Relaxed structures: Fm-3m Au(111) on Ibam Ba2ZnBi2(010)

15 cells of Au(111) on 2 of Ba2ZnBi2(010), with [13-4] along [101]; the film is strained by −2.4% and −3.3% in the plane and +3.8% along its normal. The learned potential PET-MAD placed the film on the substrate, for up to three pairs of terminations. DFT then relaxed up to 6 Å on each side of the interface, with the rest of the substrate held and the rest of the film rigid, and the same atoms of each slab alone.

The interface (Au75Ba32Bi32Zn16), relaxed in r2SCAN+rVV10:
155
Lattice="7.094 7.3039 0 -7.094 7.3039 0 0 0 51.84" pbc="T T F"
Ba 0.004 1.566 6.792
Ba -3.549 5.75 6.79
Ba 3.545 5.75 6.79
Ba 0.004 8.87 6.792
Bi -0.001 5.175 7.046
Bi -3.544 9.451 7.045
Bi 3.55 9.451 7.045
Bi -0.001 12.478 7.046
Zn -1.774 3.657 8.7
Zn 1.774 3.661 8.703
Zn -1.774 10.961 8.7
Zn 1.774 10.964 8.703
Bi 0.003 2.123 10.298
Bi -3.546 5.183 10.298
Bi 3.547 5.183 10.298
Bi 0.003 9.427 10.298
Ba 0 5.791 10.653
Ba -3.547 8.817 10.653
Ba 3.547 8.817 10.653
Ba 0 13.095 10.653
Ba 0 2.139 13.951
Ba -3.547 5.165 13.951
Ba 3.547 5.165 13.951
Ba 0 9.443 13.951
Bi 0 5.776 14.276
Bi -3.547 8.831 14.276
Bi 3.547 8.831 14.276
Bi 0 13.08 14.276
Zn -5.321 7.304 15.899
Zn -1.774 7.304 15.899
Zn 1.774 7.304 15.899
Zn 5.321 7.304 15.899
Bi 0 1.528 17.522
Bi -3.547 5.776 17.522
Bi 3.547 5.776 17.522
Bi 0 8.831 17.522
Ba 0 5.165 17.847
Ba -3.547 9.443 17.847
Ba 3.547 9.443 17.847
Ba 0 12.469 17.847
Ba 0 1.513 21.145
Ba -3.547 5.791 21.145
Ba 3.547 5.791 21.145
Ba 0 8.817 21.145
Bi 0 5.179 21.469
Bi -3.547 9.428 21.469
Bi 3.547 9.428 21.469
Bi 0 12.483 21.469
Zn -1.774 3.652 23.092
Zn 1.774 3.652 23.092
Zn -1.774 10.956 23.092
Zn 1.774 10.956 23.092
Bi 0 2.124 24.715
Bi -3.547 5.179 24.715
Bi 3.547 5.179 24.715
Bi 0 9.428 24.715
Ba 0 5.791 25.04
Ba -3.547 8.817 25.04
Ba 3.547 8.817 25.04
Ba 0 13.095 25.04
Ba 0.007 2.118 28.325
Ba -3.548 5.16 28.342
Ba 3.546 5.156 28.313
Ba -0.007 9.421 28.325
Bi -0.01 5.761 28.66
Bi -3.547 8.817 28.652
Bi 3.546 8.82 28.668
Bi 0.009 13.065 28.66
Zn -5.306 7.295 30.327
Zn -1.789 7.295 30.328
Zn 1.767 7.284 30.308
Zn 5.326 7.284 30.307
Bi 0.008 1.547 31.892
Bi 3.547 5.722 31.857
Bi -0.009 8.85 31.894
Bi -3.548 5.742 31.993
Ba 0.006 5.15 32.22
Ba -3.548 9.441 32.231
Ba 3.547 9.405 32.245
Ba -0.006 12.453 32.219
Au 0.701 1.16 34.708
Au 3.54 6.037 34.728
Au -0.714 8.465 34.709
Au -4.969 6.037 34.865
Au -2.136 6.037 34.864
Au 2.103 3.599 35.02
Au -2.114 10.903 35.019
Au -0.731 3.589 35.068
Au 2.115 8.458 35.1
Au 4.967 8.458 35.104
Au 0.72 10.893 35.07
Au 3.541 10.915 35.132
Au 0.716 6.052 35.18
Au -3.553 8.452 35.209
Au -0.729 13.355 35.179
Au -0.694 1.987 37.546
Au -2.117 4.45 37.547
Au 3.549 4.45 37.483
Au -6.353 6.899 37.493
Au -0.738 6.899 37.498
Au -4.976 9.314 37.548
Au -2.114 9.313 37.543
Au 0.698 9.291 37.548
Au 2.12 11.755 37.548
Au 0.71 4.436 37.582
Au -3.545 6.849 37.556
Au 2.143 6.864 37.557
Au 4.956 6.865 37.562
Au 3.549 9.312 37.593
Au -0.707 11.74 37.582
Au -2.122 2.841 39.992
Au 0.716 2.841 39.992
Au -3.541 5.276 39.992
Au -0.703 5.276 39.992
Au 2.135 5.276 39.992
Au 4.972 5.276 39.992
Au -4.959 7.711 39.992
Au -2.122 7.711 39.992
Au 0.716 7.711 39.992
Au 3.553 7.711 39.992
Au 6.391 7.711 39.992
Au -3.541 10.145 39.992
Au -0.703 10.145 39.992
Au 2.135 10.145 39.992
Au 0.716 12.58 39.992
Au 0.717 1.215 42.465
Au -3.539 3.649 42.465
Au -0.702 3.649 42.465
Au 2.136 3.649 42.465
Au -4.958 6.084 42.465
Au -2.12 6.084 42.465
Au 0.717 6.084 42.465
Au 3.555 6.084 42.465
Au -3.539 8.518 42.465
Au -0.701 8.518 42.465
Au 2.136 8.518 42.465
Au 4.974 8.518 42.465
Au -2.12 10.953 42.465
Au 0.717 10.953 42.465
Au -0.701 13.388 42.465
Au -0.7 2.029 45.001
Au -2.119 4.463 45.001
Au 0.719 4.463 45.001
Au 3.557 4.463 45.001
Au -6.375 6.898 45.001
Au -3.537 6.898 45.001
Au -0.7 6.898 45.001
Au 2.138 6.898 45.001
Au 4.975 6.898 45.001
Au -4.956 9.333 45.001
Au -2.119 9.333 45.001
Au 0.719 9.333 45.001
Au 3.557 9.333 45.001
Au -0.7 11.767 45.001
Au 2.138 11.767 45.001

The strained slab of Fm-3m Au(111) alone (Au75), relaxed in r2SCAN+rVV10:
75
Lattice="7.094 7.3039 0 -7.094 7.3039 0 0 0 23.04" pbc="T T F"
Au 0.711 1.157 6.596
Au -0.708 3.591 6.596
Au 2.13 3.591 6.596
Au -4.964 6.026 6.595
Au -2.127 6.026 6.595
Au 0.711 6.026 6.596
Au 3.548 6.026 6.596
Au -3.546 8.46 6.595
Au -0.708 8.46 6.595
Au 2.13 8.46 6.597
Au 4.967 8.46 6.597
Au -2.127 10.895 6.596
Au 0.711 10.895 6.596
Au 3.548 10.895 6.597
Au -0.708 13.33 6.596
Au -0.704 1.974 9.097
Au -2.123 4.409 9.097
Au 0.715 4.409 9.097
Au 3.552 4.409 9.097
Au -6.38 6.843 9.097
Au -3.542 6.843 9.097
Au -0.705 6.843 9.097
Au 2.133 6.843 9.097
Au 4.971 6.843 9.098
Au -4.961 9.278 9.097
Au -2.123 9.278 9.097
Au 0.714 9.278 9.097
Au 3.552 9.278 9.098
Au -0.705 11.713 9.098
Au 2.133 11.713 9.097
Au -2.119 2.801 11.524
Au 0.719 2.801 11.524
Au -3.537 5.235 11.524
Au -0.7 5.235 11.524
Au 2.138 5.235 11.524
Au 4.976 5.235 11.524
Au -4.956 7.67 11.524
Au -2.118 7.67 11.524
Au 0.719 7.67 11.524
Au 3.557 7.67 11.524
Au 6.394 7.67 11.524
Au -3.537 10.105 11.524
Au -0.7 10.105 11.524
Au 2.138 10.105 11.524
Au 0.719 12.539 11.524
Au 0.721 1.174 13.997
Au -0.698 3.608 13.997
Au 2.139 3.608 13.997
Au -4.955 6.043 13.997
Au -2.117 6.043 13.997
Au 0.721 6.043 13.997
Au 3.558 6.043 13.997
Au -3.536 8.478 13.997
Au -0.698 8.478 13.997
Au 2.139 8.478 13.997
Au 4.977 8.478 13.997
Au -2.117 10.912 13.997
Au 0.721 10.912 13.997
Au 3.558 10.912 13.997
Au -0.698 13.347 13.997
Au -0.697 1.988 16.533
Au -2.115 4.423 16.533
Au 0.722 4.423 16.533
Au 3.56 4.423 16.533
Au -6.372 6.857 16.533
Au -3.534 6.857 16.533
Au -0.697 6.857 16.533
Au 2.141 6.857 16.533
Au 4.979 6.857 16.533
Au -4.953 9.292 16.533
Au -2.115 9.292 16.533
Au 0.722 9.292 16.533
Au 3.56 9.292 16.533
Au -0.697 11.726 16.533
Au 2.141 11.726 16.533
